Relaxed surfaces of HfRu (Pm-3m)

Miller indices refer to the conventional cell with roughly a = 3.2 Å. A slab's termination, or an adsorbate's site, needn't be the most stable one. Unless it was free, the lattice is the bulk crystal's, which may come from another functional.

A (110) slab (4 Hf and 4 Ru atoms), relaxed in r2SCAN:
8
Lattice="3.2307 0 0 0 4.5689 0 0 0 21.8533" pbc="T T F"
Hf 0 0 7.508
Ru 1.615 2.284 7.654
Ru 1.615 0 9.78
Hf 0 2.284 9.767
Hf 0 0 12.086
Ru 1.615 2.284 12.073
Ru 1.615 0 14.199
Hf 0 2.284 14.346

A (110) slab with CO added as an adsorbate (1 C, 8 Hf, 1 O and 8 Ru atoms), relaxed in r2SCAN with the first 8 atoms held:
18
Lattice="3.2307 4.5689 0 -3.2307 4.5689 0 0 0 21.8533" pbc="T T F"
Hf 0 0 6.258
Hf 0 4.569 6.258
Ru -1.615 2.284 6.404
Ru 1.615 2.284 6.404
Hf 0 2.284 8.517
Ru -1.615 4.569 8.53
Ru 1.615 4.569 8.53
Hf 0 6.853 8.517
Hf 0.024 4.568 10.817
Hf 3.206 4.568 10.817
Ru -1.616 2.328 10.856
Ru -1.616 6.808 10.855
Ru 1.614 4.567 12.919
Hf -0.001 2.282 13.128
Ru -1.617 4.567 13.099
Hf -0.001 6.852 13.128
C -1.622 4.563 14.97
O -1.625 4.561 16.131

A (110) slab with CO added as an adsorbate (1 C, 8 Hf, 1 O and 8 Ru atoms), relaxed in r2SCAN with the first 8 atoms held:
18
Lattice="3.2307 4.5689 0 -3.2307 4.5689 0 0 0 21.8533" pbc="T T F"
Hf 0 0 6.258
Hf 0 4.569 6.258
Ru -1.615 2.284 6.404
Ru 1.615 2.284 6.404
Hf 0 2.284 8.517
Ru -1.615 4.569 8.53
Ru 1.615 4.569 8.53
Hf 0 6.853 8.517
Hf 0.02 4.557 10.823
Hf 3.203 4.589 10.803
Ru -1.62 2.339 10.852
Ru -1.619 6.817 10.864
Ru 1.641 4.629 12.91
Ru -1.564 4.61 13.072
Hf 0.011 6.882 13.089
Hf 0.039 2.221 13.229
C -1.048 3.911 14.695
O -0.507 3.222 15.509
